Relaxed structures from a DFT study of Nb on W's site in free-standing monolayer WSe2 (2H) under 2% biaxial tension

They can include metastable forms and reference structures, such as a clean host or a free molecule. Learned potentials proposed many of the starting structures, and made any amorphous part.

A slab (NbSe72W35, charge +2, net moment 3 μB), relaxed in r2SCAN+rVV10:
108
Lattice="20.191 0 0 -10.0955 17.4859 0 0 0 19" pbc="T T F"
Se 3.365 1.943 7.862
Se 6.736 1.945 7.855
Se 10.097 1.944 7.851
Se 13.457 1.945 7.856
Se 16.827 1.942 7.865
Se 0 2.001 7.85
Se -1.69 4.887 7.851
Se 1.69 4.886 7.851
Se 5.052 4.861 7.855
Se 8.415 4.858 7.854
Se 11.777 4.859 7.854
Se 15.14 4.861 7.856
Se -3.367 7.78 7.853
Se 0.001 7.783 7.854
Se 3.368 7.78 7.852
Se 6.731 7.772 7.851
Se 10.096 7.772 7.854
Se 13.46 7.772 7.851
Se -5.04 10.681 7.852
Se -1.679 10.687 7.85
Se 1.681 10.688 7.851
Se 5.042 10.681 7.853
Se 8.413 10.682 7.856
Se 11.779 10.682 7.856
Se -6.708 13.58 7.852
Se -3.354 13.595 7.854
Se 0.002 13.597 7.851
Se 3.357 13.595 7.855
Se 6.709 13.581 7.854
Se 10.096 13.602 7.863
Se -8.362 16.485 7.85
Se -5.017 16.506 7.852
Se -1.673 16.512 7.852
Se 1.675 16.513 7.853
Se 5.019 16.506 7.853
Se 8.363 16.487 7.853
Nb 0.004 -0.001 9.501
W 6.747 0 9.499
W 10.096 0.003 9.499
W 13.447 0.001 9.5
W 5.048 2.914 9.498
W 8.418 2.914 9.499
W 11.774 2.915 9.499
W 15.144 2.915 9.5
W -1.687 2.957 9.5
W 1.688 2.954 9.499
W -3.372 5.842 9.499
W 0 5.842 9.499
W 3.372 5.842 9.498
W 6.733 5.834 9.498
W 10.095 5.83 9.499
W 13.459 5.834 9.499
W -5.05 8.743 9.499
W 5.049 8.743 9.499
W 8.411 8.739 9.499
W 11.782 8.74 9.499
W -1.683 8.751 9.499
W 1.685 8.751 9.499
W -6.722 11.645 9.499
W 6.723 11.646 9.5
W -3.357 11.652 9.499
W 0.001 11.657 9.499
W 3.36 11.652 9.499
W 10.096 11.659 9.5
W -8.379 14.549 9.5
W 8.382 14.548 9.501
W -5.035 14.565 9.499
W -1.674 14.569 9.499
W 1.676 14.569 9.499
W 5.037 14.566 9.501
W -6.693 17.47 9.499
W 6.692 17.47 9.501
Se 3.366 1.943 11.135
Se 6.736 1.945 11.142
Se 10.096 1.945 11.147
Se 13.456 1.946 11.144
Se 16.827 1.943 11.136
Se 0 2.002 11.149
Se -1.69 4.888 11.147
Se 1.69 4.887 11.146
Se 5.052 4.861 11.141
Se 8.414 4.858 11.143
Se 11.777 4.859 11.143
Se 15.14 4.861 11.143
Se -3.367 7.781 11.145
Se 0.001 7.783 11.143
Se 3.368 7.78 11.145
Se 6.731 7.772 11.146
Se 10.096 7.771 11.144
Se 13.46 7.772 11.147
Se -5.04 10.68 11.145
Se -1.679 10.687 11.147
Se 1.68 10.687 11.147
Se 5.042 10.68 11.146
Se 8.413 10.681 11.143
Se 11.78 10.682 11.143
Se -6.707 13.579 11.146
Se -3.354 13.594 11.144
Se 0.001 13.597 11.147
Se 3.356 13.594 11.144
Se 6.709 13.58 11.147
Se 10.097 13.602 11.137
Se -8.359 16.485 11.149
Se -5.017 16.506 11.146
Se -1.673 16.512 11.146
Se 1.674 16.513 11.146
Se 5.018 16.507 11.149
Se 8.364 16.487 11.15

A slab (NbSe72W35, charge +2, net moment 1 μB), relaxed in r2SCAN+rVV10:
108
Lattice="20.191 0 0 -10.0955 17.4859 0 0 0 19" pbc="T T F"
Se -8.364 16.486 7.847
Se 8.361 16.487 7.848
Se 3.364 1.941 7.865
Se 6.733 1.944 7.856
Se 10.095 1.944 7.852
Se 13.456 1.944 7.855
Se 16.826 1.942 7.866
Se -0.001 1.997 7.853
Se -1.69 4.887 7.85
Se 1.688 4.886 7.852
Se 5.051 4.86 7.857
Se 8.413 4.857 7.855
Se 11.775 4.858 7.855
Se 15.139 4.86 7.856
Se -3.369 7.78 7.853
Se -0.001 7.782 7.855
Se 3.366 7.779 7.853
Se 6.729 7.771 7.853
Se 10.095 7.771 7.854
Se 13.459 7.771 7.852
Se -5.042 10.681 7.852
Se -1.681 10.687 7.851
Se 1.679 10.687 7.851
Se 5.041 10.681 7.852
Se 8.411 10.681 7.856
Se 11.777 10.682 7.856
Se -6.714 13.581 7.855
Se -3.358 13.594 7.854
Se 0 13.597 7.851
Se 3.356 13.593 7.854
Se 6.712 13.582 7.855
Se 10.096 13.599 7.86
Se -5.02 16.505 7.852
Se -1.675 16.511 7.853
Se 1.673 16.512 7.853
Se 5.017 16.505 7.851
W 6.744 0 9.5
W 10.094 0.002 9.499
W 13.446 0 9.499
W 5.046 2.913 9.5
W 8.416 2.913 9.5
W 11.774 2.913 9.499
W 15.142 2.913 9.499
W -1.686 2.959 9.5
W 1.685 2.956 9.5
W -3.372 5.841 9.499
W -0.002 5.841 9.5
W 3.37 5.84 9.5
W 6.732 5.833 9.5
W 10.094 5.83 9.499
W 13.457 5.832 9.499
W -1.686 8.75 9.499
W 5.047 8.744 9.499
W 8.41 8.739 9.499
W 11.78 8.74 9.499
W 15.14 8.744 9.499
W 1.684 8.75 9.499
W -6.723 11.644 9.499
W 6.721 11.645 9.499
W -3.36 11.652 9.499
W -0.001 11.658 9.499
W 3.359 11.651 9.499
W 10.094 11.658 9.5
W -8.392 14.551 9.5
W -5.037 14.565 9.5
W -1.677 14.567 9.499
W 1.676 14.568 9.499
W 5.035 14.566 9.499
W 8.391 14.551 9.5
W -6.692 17.468 9.5
W 6.688 17.467 9.5
Nb 10.096 17.473 9.5
Se 3.364 1.941 11.135
Se 6.734 1.944 11.144
Se 10.095 1.944 11.146
Se 13.455 1.944 11.144
Se 16.826 1.942 11.134
Se -0.001 1.997 11.147
Se -1.69 4.887 11.149
Se 1.688 4.886 11.148
Se 5.051 4.86 11.143
Se 8.413 4.857 11.144
Se 11.775 4.858 11.143
Se 15.139 4.86 11.142
Se -3.369 7.78 11.145
Se -0.001 7.783 11.143
Se 3.366 7.779 11.146
Se 6.729 7.771 11.147
Se 10.095 7.771 11.144
Se 13.459 7.771 11.146
Se -5.042 10.681 11.146
Se -1.681 10.687 11.147
Se 1.679 10.687 11.147
Se 5.041 10.681 11.147
Se 8.411 10.681 11.143
Se 11.777 10.682 11.143
Se -6.714 13.581 11.144
Se -3.357 13.594 11.145
Se 0 13.597 11.147
Se 3.356 13.593 11.144
Se 6.712 13.582 11.144
Se 10.095 13.599 11.14
Se -5.019 16.505 11.147
Se -1.675 16.51 11.145
Se 1.673 16.512 11.144
Se 5.017 16.505 11.148
Se -8.363 16.486 11.153
Se 8.361 16.486 11.152

A slab (NbSe72W35, charge +2, net moment 1 μB), relaxed in r2SCAN+rVV10:
108
Lattice="20.191 0 0 -10.0955 17.4859 0 0 0 19" pbc="T T F"
Se -0.001 1.997 7.848
Se -8.363 16.483 7.848
Se 3.366 1.942 7.859
Se 6.735 1.944 7.855
Se 10.096 1.943 7.852
Se 13.456 1.943 7.857
Se 16.827 1.941 7.866
Se -1.689 4.885 7.852
Se 1.689 4.88 7.855
Se 5.051 4.859 7.855
Se 8.414 4.856 7.853
Se 11.777 4.857 7.854
Se 15.14 4.859 7.855
Se -3.367 7.779 7.853
Se 0.001 7.78 7.853
Se 3.366 7.778 7.852
Se 6.731 7.77 7.852
Se 10.096 7.769 7.854
Se 13.459 7.769 7.851
Se -5.041 10.679 7.853
Se -1.68 10.686 7.85
Se 1.68 10.686 7.851
Se 5.042 10.678 7.853
Se 8.412 10.68 7.856
Se 11.778 10.681 7.855
Se -6.707 13.578 7.851
Se -3.355 13.594 7.853
Se 0.001 13.596 7.851
Se 3.356 13.593 7.855
Se 6.708 13.579 7.853
Se 10.096 13.602 7.867
Se -5.022 16.507 7.854
Se -1.674 16.51 7.851
Se 1.675 16.512 7.853
Se 5.02 16.504 7.853
Se 8.367 16.487 7.857
Nb 0.013 0.003 9.501
W 10.094 0 9.498
W 1.689 2.941 9.499
W 5.048 2.913 9.498
W 8.418 2.914 9.498
W 11.774 2.915 9.499
W 15.143 2.914 9.5
W -1.685 2.955 9.5
W -3.373 5.84 9.499
W -0.001 5.842 9.499
W 3.372 5.841 9.498
W 6.732 5.831 9.498
W 10.094 5.827 9.498
W 13.46 5.83 9.499
W -1.681 8.749 9.498
W 1.683 8.749 9.498
W 5.047 8.739 9.499
W 8.411 8.738 9.499
W 11.78 8.74 9.499
W 15.141 8.74 9.498
W -6.723 11.644 9.499
W 6.723 11.645 9.5
W -3.358 11.653 9.498
W -0.001 11.655 9.498
W 3.36 11.651 9.499
W 10.096 11.655 9.5
W -8.375 14.547 9.5
W 8.378 14.546 9.502
W -5.035 14.562 9.498
W -1.675 14.568 9.498
W 1.676 14.569 9.499
W 5.036 14.563 9.501
W -6.701 17.475 9.499
W -3.349 17.484 9.498
W 3.352 17.483 9.5
W 6.691 17.468 9.502
Se 3.367 1.942 11.138
Se 6.736 1.944 11.141
Se 10.096 1.943 11.145
Se 13.456 1.944 11.143
Se 16.826 1.942 11.136
Se -1.69 4.886 11.147
Se 1.689 4.88 11.143
Se 5.052 4.859 11.142
Se 8.413 4.856 11.143
Se 11.777 4.858 11.143
Se 15.14 4.86 11.144
Se -3.367 7.78 11.144
Se 0.001 7.781 11.144
Se 3.366 7.778 11.145
Se 6.731 7.77 11.145
Se 10.096 7.769 11.143
Se 13.459 7.77 11.145
Se -5.041 10.678 11.144
Se -1.68 10.686 11.146
Se 1.68 10.686 11.146
Se 5.042 10.677 11.145
Se 8.412 10.679 11.143
Se 11.779 10.68 11.143
Se -6.706 13.578 11.147
Se -3.355 13.594 11.144
Se 0 13.595 11.146
Se 3.354 13.593 11.144
Se 6.707 13.578 11.149
Se 10.097 13.601 11.135
Se -5.021 16.507 11.143
Se -1.675 16.51 11.146
Se 1.673 16.511 11.146
Se 5.018 16.504 11.149
Se 8.367 16.486 11.147
Se -0.001 1.998 11.152
Se -8.36 16.483 11.152

A slab (NbSe72W35, charge +1, net moment 2 μB), relaxed in r2SCAN+rVV10:
108
Lattice="20.191 0 0 -10.0955 17.4859 0 0 0 19" pbc="T T F"
Se -0.004 2.002 7.846
Se -8.363 16.481 7.845
Se 3.372 1.947 7.859
Se 6.734 1.941 7.858
Se 10.092 1.945 7.856
Se 13.459 1.945 7.859
Se 16.828 1.94 7.868
Se -1.686 4.888 7.853
Se 1.69 4.875 7.86
Se 5.048 4.862 7.858
Se 8.415 4.858 7.855
Se 11.776 4.856 7.858
Se 15.138 4.861 7.857
Se -3.367 7.777 7.857
Se -0.001 7.783 7.856
Se 3.367 7.78 7.853
Se 6.729 7.768 7.857
Se 10.093 7.771 7.858
Se 13.461 7.771 7.855
Se -5.044 10.682 7.857
Se -1.679 10.688 7.854
Se 1.679 10.685 7.855
Se 5.039 10.681 7.856
Se 8.413 10.683 7.859
Se 11.778 10.679 7.857
Se -6.706 13.581 7.854
Se -3.356 13.593 7.856
Se -0.003 13.599 7.855
Se 3.357 13.595 7.857
Se 6.707 13.577 7.852
Se 10.094 13.604 7.867
Se -5.028 16.512 7.86
Se -1.674 16.512 7.853
Se 1.673 16.51 7.856
Se 5.016 16.506 7.852
Se 8.369 16.49 7.859
Nb 0.029 0.014 9.499
W 3.381 0 9.5
W 10.095 0.001 9.501
W 13.444 0 9.501
W 1.69 2.928 9.5
W 5.054 2.918 9.5
W 8.411 2.918 9.501
W 11.775 2.91 9.501
W 15.147 2.917 9.501
W -1.69 2.961 9.5
W 0.002 5.846 9.5
W 3.369 5.847 9.5
W 6.733 5.826 9.501
W 10.096 5.83 9.501
W 13.457 5.833 9.501
W 16.819 5.835 9.501
W -5.048 8.743 9.501
W 1.684 8.745 9.501
W 5.048 8.744 9.501
W 8.408 8.742 9.501
W 11.781 8.737 9.501
W -1.685 8.752 9.5
W 6.722 11.643 9.501
W 13.463 11.648 9.5
W -3.358 11.651 9.5
W 0.001 11.658 9.501
W 3.357 11.654 9.501
W 10.099 11.659 9.501
W -8.377 14.541 9.5
W 8.371 14.548 9.5
W -5.032 14.566 9.5
W -1.681 14.572 9.501
W 1.676 14.566 9.501
W 5.039 14.567 9.501
W -3.347 17.48 9.501
W 6.688 17.462 9.501
Se 3.372 1.947 11.141
Se 6.734 1.941 11.143
Se 10.092 1.945 11.145
Se 13.458 1.945 11.143
Se 16.828 1.94 11.133
Se -1.686 4.888 11.147
Se 1.69 4.874 11.14
Se 5.048 4.862 11.143
Se 8.415 4.858 11.146
Se 11.776 4.856 11.143
Se 15.138 4.861 11.144
Se -3.367 7.777 11.144
Se -0.001 7.783 11.145
Se 3.367 7.78 11.148
Se 6.729 7.768 11.145
Se 10.093 7.771 11.143
Se 13.461 7.771 11.147
Se -5.044 10.682 11.144
Se -1.679 10.688 11.147
Se 1.679 10.685 11.146
Se 5.039 10.681 11.146
Se 8.413 10.683 11.143
Se 11.778 10.679 11.144
Se -6.706 13.581 11.147
Se -3.356 13.594 11.145
Se -0.003 13.599 11.146
Se 3.357 13.595 11.144
Se 6.707 13.578 11.149
Se 10.094 13.604 11.134
Se -5.029 16.513 11.14
Se -1.674 16.512 11.148
Se 1.673 16.51 11.145
Se 5.016 16.506 11.149
Se 8.37 16.49 11.141
Se -0.004 2.001 11.154
Se -8.363 16.481 11.155

A slab (NbSe72W35, charge +1), relaxed in r2SCAN+rVV10:
108
Lattice="20.191 0 0 -10.0955 17.4859 0 0 0 19" pbc="T T F"
Se -1.686 4.892 7.845
Se -8.362 16.484 7.828
Se 5.015 16.499 7.845
Se 3.371 1.949 7.857
Se 6.739 1.94 7.855
Se 10.091 1.941 7.855
Se 13.46 1.947 7.857
Se 16.839 1.934 7.873
Se -0.006 1.987 7.852
Se 1.693 4.871 7.86
Se 5.046 4.856 7.859
Se 8.414 4.861 7.855
Se 11.782 4.854 7.858
Se 15.139 4.855 7.856
Se -3.363 7.775 7.858
Se -0.001 7.777 7.856
Se 3.367 7.782 7.851
Se 6.734 7.769 7.857
Se 10.092 7.767 7.854
Se 13.46 7.775 7.855
Se -5.045 10.681 7.853
Se -1.681 10.691 7.853
Se 1.684 10.684 7.856
Se 5.039 10.678 7.851
Se 8.412 10.687 7.859
Se 11.784 10.678 7.854
Se -6.722 13.592 7.862
Se -3.354 13.593 7.851
Se -0.004 13.595 7.853
Se 3.359 13.597 7.856
Se 6.723 13.583 7.86
Se 10.092 13.591 7.857
Se -5.037 16.51 7.863
Se -1.677 16.514 7.854
Se 1.68 16.51 7.858
Se 8.37 16.496 7.852
W 3.375 0.014 9.5
W 13.456 0.006 9.5
W 1.684 2.924 9.5
W 5.06 2.906 9.5
W 8.415 2.922 9.499
W 11.771 2.908 9.499
W 15.152 2.908 9.5
W -1.679 2.98 9.5
W 0.003 5.834 9.5
W 6.729 5.825 9.5
W 10.1 5.825 9.499
W 13.462 5.837 9.499
W 16.818 5.829 9.499
W 3.37 5.853 9.5
W -5.044 8.741 9.499
W 1.681 8.742 9.5
W 5.05 8.741 9.5
W 8.415 8.746 9.499
W 11.772 8.737 9.499
W -1.681 8.756 9.499
W 6.711 11.64 9.5
W 10.108 11.649 9.499
W -6.724 11.651 9.499
W -3.366 11.653 9.499
W 0.004 11.654 9.499
W 3.365 11.658 9.5
W -5.024 14.557 9.499
W -1.68 14.573 9.499
W 1.671 14.562 9.499
W 5.044 14.565 9.5
W 8.405 14.565 9.5
W 11.771 14.555 9.5
W 6.674 17.448 9.5
Nb -10.049 17.457 9.5
W -3.357 17.483 9.499
W 0.003 17.483 9.499
Se 3.371 1.95 11.143
Se 6.74 1.94 11.144
Se 10.091 1.941 11.144
Se 13.459 1.947 11.143
Se 16.839 1.934 11.127
Se -0.006 1.987 11.148
Se 1.693 4.871 11.14
Se 5.047 4.856 11.14
Se 8.415 4.861 11.144
Se 11.782 4.855 11.141
Se 15.138 4.855 11.142
Se -3.363 7.775 11.141
Se -0.001 7.778 11.143
Se 3.367 7.782 11.148
Se 6.734 7.769 11.142
Se 10.093 7.767 11.144
Se 13.46 7.775 11.143
Se -5.045 10.681 11.144
Se -1.681 10.691 11.145
Se 1.684 10.684 11.143
Se 5.038 10.677 11.148
Se 8.412 10.686 11.14
Se 11.785 10.678 11.144
Se -6.721 13.592 11.136
Se -3.354 13.593 11.147
Se -0.004 13.595 11.145
Se 3.358 13.597 11.143
Se 6.723 13.583 11.141
Se 10.092 13.591 11.143
Se -5.037 16.509 11.136
Se -1.677 16.514 11.145
Se 1.68 16.509 11.141
Se 8.371 16.496 11.149
Se -1.686 4.892 11.154
Se -8.361 16.484 11.172
Se 5.015 16.499 11.154

A slab (NbSe72W35, net moment 1 μB), relaxed in r2SCAN+rVV10:
108
Lattice="20.191 0 0 -10.0955 17.4859 0 0 0 19" pbc="T T F"
Se -0.002 1.988 7.85
Se -1.685 4.886 7.848
Se -8.364 16.486 7.83
Se 5.021 16.502 7.848
Se 8.372 16.493 7.85
Se 3.369 1.944 7.859
Se 6.735 1.941 7.857
Se 10.094 1.942 7.857
Se 13.46 1.944 7.857
Se 16.835 1.937 7.871
Se 1.691 4.871 7.859
Se 5.048 4.857 7.86
Se 8.414 4.858 7.857
Se 11.779 4.856 7.859
Se 15.142 4.857 7.858
Se -3.364 7.776 7.858
Se 0.001 7.778 7.858
Se 3.367 7.779 7.854
Se 6.732 7.77 7.858
Se 10.095 7.769 7.857
Se 13.461 7.773 7.857
Se -5.043 10.682 7.855
Se -1.681 10.688 7.855
Se 1.683 10.685 7.857
Se 5.042 10.68 7.854
Se 8.413 10.685 7.859
Se 11.781 10.682 7.857
Se -6.721 13.59 7.861
Se -3.358 13.595 7.855
Se -0.002 13.596 7.855
Se 3.36 13.595 7.857
Se 6.722 13.585 7.858
Se 10.096 13.596 7.859
Se -5.034 16.51 7.861
Se -1.678 16.512 7.855
Se 1.678 16.511 7.858
W 3.379 0.002 9.5
W 13.455 0 9.5
W 1.689 2.929 9.5
W 5.054 2.91 9.5
W 8.415 2.916 9.5
W 11.775 2.91 9.5
W 15.146 2.912 9.5
W -1.68 2.969 9.5
W -3.369 5.833 9.5
W 0.001 5.836 9.5
W 3.369 5.845 9.5
W 6.731 5.827 9.5
W 10.097 5.827 9.5
W 13.462 5.832 9.5
W -5.047 8.743 9.5
W 1.684 8.745 9.5
W 5.047 8.743 9.5
W 8.414 8.742 9.5
W 11.777 8.74 9.5
W -1.681 8.751 9.5
W -6.723 11.648 9.5
W 6.718 11.645 9.5
W -3.362 11.654 9.5
W 0.001 11.656 9.5
W 3.364 11.654 9.5
W 10.101 11.653 9.5
W -5.033 14.563 9.5
W -1.679 14.57 9.5
W 1.676 14.566 9.5
W 5.041 14.566 9.5
W 8.403 14.558 9.5
W 11.783 14.557 9.5
Nb -10.06 17.465 9.5
W -3.354 17.483 9.5
W 0 17.484 9.5
W 6.684 17.456 9.5
Se 3.369 1.944 11.141
Se 6.735 1.941 11.143
Se 10.094 1.942 11.143
Se 13.46 1.944 11.142
Se 16.835 1.937 11.128
Se 1.691 4.871 11.142
Se 5.048 4.857 11.14
Se 8.414 4.858 11.143
Se 11.78 4.856 11.14
Se 15.141 4.857 11.142
Se -3.365 7.777 11.141
Se 0.001 7.778 11.142
Se 3.367 7.779 11.146
Se 6.732 7.77 11.142
Se 10.095 7.769 11.143
Se 13.461 7.773 11.143
Se -5.043 10.682 11.144
Se -1.681 10.688 11.144
Se 1.683 10.686 11.143
Se 5.042 10.68 11.146
Se 8.412 10.685 11.14
Se 11.782 10.682 11.143
Se -6.72 13.59 11.139
Se -3.358 13.595 11.145
Se -0.001 13.597 11.144
Se 3.36 13.595 11.142
Se 6.722 13.586 11.141
Se 10.096 13.596 11.141
Se -5.034 16.51 11.139
Se -1.678 16.512 11.144
Se 1.678 16.511 11.141
Se -0.002 1.988 11.15
Se -1.686 4.886 11.152
Se -8.364 16.486 11.17
Se 5.021 16.502 11.151
Se 8.372 16.493 11.15

A slab (NbSe72W35, charge +1, net moment 2 μB), relaxed in HSE06:
108
Lattice="20.1177 0 0 -10.0589 17.4225 0 0 0 19" pbc="T T F"
Se -8.329 16.418 7.85
Se 3.361 1.94 7.861
Se 6.711 1.935 7.861
Se 10.056 1.938 7.859
Se 13.409 1.938 7.861
Se 16.768 1.934 7.874
Se -0.004 2 7.851
Se 5.032 4.844 7.861
Se 8.385 4.841 7.858
Se 11.734 4.839 7.861
Se 15.083 4.844 7.86
Se -1.68 4.877 7.851
Se 1.686 4.857 7.863
Se -3.354 7.75 7.861
Se 6.706 7.739 7.859
Se 10.058 7.743 7.861
Se 13.413 7.743 7.857
Se 0.001 7.755 7.86
Se 3.357 7.751 7.856
Se -5.024 10.642 7.861
Se -1.672 10.649 7.856
Se 1.674 10.646 7.858
Se 5.023 10.64 7.86
Se 8.383 10.642 7.861
Se 11.736 10.64 7.86
Se -6.675 13.528 7.851
Se -3.343 13.546 7.86
Se -0.002 13.549 7.858
Se 3.344 13.545 7.862
Se 6.679 13.525 7.851
Se 10.06 13.554 7.873
Se 4.993 16.443 7.851
Se 8.337 16.428 7.871
Se -5.009 16.454 7.863
Se -1.667 16.453 7.856
Se 1.667 16.452 7.86
Nb 0.041 0.021 9.499
W 3.371 0.002 9.5
W 10.058 0.002 9.5
W 13.398 0 9.5
W 1.688 2.918 9.5
W 5.035 2.907 9.5
W 8.384 2.908 9.5
W 11.732 2.901 9.5
W 15.09 2.906 9.5
W -1.684 2.966 9.5
W -3.359 5.814 9.5
W 0.001 5.821 9.5
W 3.359 5.825 9.5
W 6.711 5.806 9.5
W 10.059 5.808 9.5
W 13.41 5.813 9.5
W -1.677 8.721 9.5
W 1.681 8.714 9.5
W 5.031 8.709 9.5
W 8.378 8.709 9.5
W 11.74 8.706 9.5
W 15.086 8.71 9.5
W -3.344 11.61 9.5
W 0.001 11.615 9.5
W 3.346 11.61 9.5
W 6.7 11.603 9.5
W 10.062 11.615 9.5
W 13.415 11.606 9.5
W -8.333 14.481 9.5
W -5.017 14.513 9.5
W -1.672 14.52 9.5
W 1.669 14.515 9.5
W 5.022 14.514 9.5
W 8.332 14.485 9.5
W -3.334 17.418 9.5
W 6.651 17.394 9.5
Se 3.361 1.94 11.139
Se 6.711 1.935 11.139
Se 10.056 1.938 11.142
Se 13.409 1.938 11.14
Se 16.768 1.934 11.127
Se -0.004 1.999 11.149
Se 5.032 4.844 11.139
Se 8.385 4.841 11.142
Se 11.734 4.839 11.139
Se 15.083 4.844 11.141
Se -1.68 4.877 11.149
Se 1.686 4.857 11.137
Se -3.354 7.75 11.14
Se 6.706 7.739 11.142
Se 10.058 7.743 11.139
Se 13.413 7.743 11.144
Se 0.001 7.754 11.14
Se 3.356 7.751 11.145
Se -5.024 10.642 11.14
Se -1.672 10.649 11.144
Se 1.674 10.646 11.143
Se 5.023 10.64 11.141
Se 8.383 10.642 11.139
Se 11.736 10.64 11.14
Se -6.675 13.528 11.149
Se -3.343 13.546 11.14
Se -0.002 13.549 11.143
Se 3.344 13.545 11.139
Se 6.679 13.525 11.15
Se 10.06 13.554 11.128
Se 8.338 16.428 11.129
Se -5.009 16.454 11.137
Se -1.667 16.453 11.145
Se 1.667 16.452 11.141
Se -8.329 16.418 11.15
Se 4.993 16.443 11.15

A slab (NbSe72W35, charge +1), relaxed in HSE06:
108
Lattice="20.1177 0 0 -10.0589 17.4225 0 0 0 19" pbc="T T F"
Se -1.68 4.88 7.841
Se -8.332 16.425 7.823
Se 4.993 16.437 7.842
Se 3.361 1.942 7.858
Se 6.716 1.935 7.857
Se 10.055 1.935 7.858
Se 13.41 1.94 7.86
Se 16.78 1.927 7.881
Se -0.006 1.979 7.86
Se 5.03 4.84 7.863
Se 8.385 4.843 7.858
Se 11.738 4.838 7.863
Se 15.084 4.838 7.86
Se 1.687 4.853 7.863
Se -3.352 7.748 7.864
Se 0 7.75 7.862
Se 6.71 7.741 7.861
Se 10.057 7.74 7.858
Se 13.411 7.747 7.858
Se 3.356 7.754 7.854
Se -5.027 10.643 7.858
Se 1.678 10.646 7.86
Se 5.022 10.639 7.854
Se 8.382 10.646 7.864
Se 11.741 10.639 7.858
Se -1.675 10.653 7.857
Se -6.7 13.544 7.868
Se -3.344 13.545 7.855
Se -0.004 13.547 7.857
Se 3.347 13.548 7.862
Se 6.7 13.535 7.863
Se 10.057 13.54 7.858
Se 8.342 16.438 7.861
Se -5.02 16.452 7.868
Se -1.672 16.454 7.858
Se 1.673 16.451 7.864
W 3.356 0.014 9.5
W 6.717 0.001 9.5
W 10.059 0 9.5
W 13.412 0.004 9.501
W 1.686 2.913 9.5
W 5.041 2.896 9.5
W 8.385 2.91 9.5
W 11.729 2.897 9.5
W 15.094 2.9 9.5
W -1.671 2.986 9.5
W -0.002 5.81 9.5
W 3.357 5.831 9.5
W 6.707 5.806 9.5
W 10.061 5.806 9.5
W 13.415 5.816 9.5
W 16.761 5.805 9.5
W -5.029 8.711 9.5
W -1.675 8.725 9.5
W 1.679 8.711 9.5
W 5.03 8.71 9.5
W 8.385 8.711 9.5
W 11.731 8.706 9.5
W -6.701 11.605 9.5
W -3.353 11.613 9.5
W 0.002 11.614 9.5
W 3.354 11.612 9.5
W 6.688 11.599 9.5
W 10.071 11.608 9.5
W -5.009 14.506 9.5
W -1.675 14.519 9.5
W 1.665 14.51 9.501
W 5.025 14.519 9.501
W 8.379 14.506 9.5
W 11.725 14.509 9.5
Nb -9.995 17.386 9.5
W 6.637 17.376 9.501
Se 3.361 1.943 11.141
Se 6.716 1.935 11.142
Se 10.055 1.935 11.142
Se 13.41 1.94 11.141
Se 16.78 1.927 11.12
Se -0.006 1.979 11.139
Se 5.03 4.84 11.136
Se 8.384 4.843 11.142
Se 11.738 4.838 11.138
Se 15.084 4.839 11.14
Se 1.687 4.853 11.137
Se -3.352 7.748 11.137
Se 0 7.749 11.139
Se 6.709 7.741 11.139
Se 10.057 7.739 11.142
Se 13.411 7.747 11.142
Se 3.356 7.754 11.146
Se -5.027 10.643 11.143
Se 1.678 10.646 11.14
Se 5.022 10.639 11.146
Se 8.382 10.646 11.137
Se 11.741 10.639 11.143
Se -1.675 10.653 11.143
Se -6.7 13.544 11.132
Se -3.344 13.545 11.145
Se -0.005 13.546 11.144
Se 3.347 13.547 11.139
Se 6.7 13.535 11.138
Se 10.057 13.54 11.142
Se 8.342 16.438 11.14
Se -5.02 16.452 11.132
Se -1.672 16.454 11.142
Se 1.673 16.451 11.137
Se -1.679 4.88 11.159
Se -8.331 16.425 11.177
Se 4.993 16.437 11.16
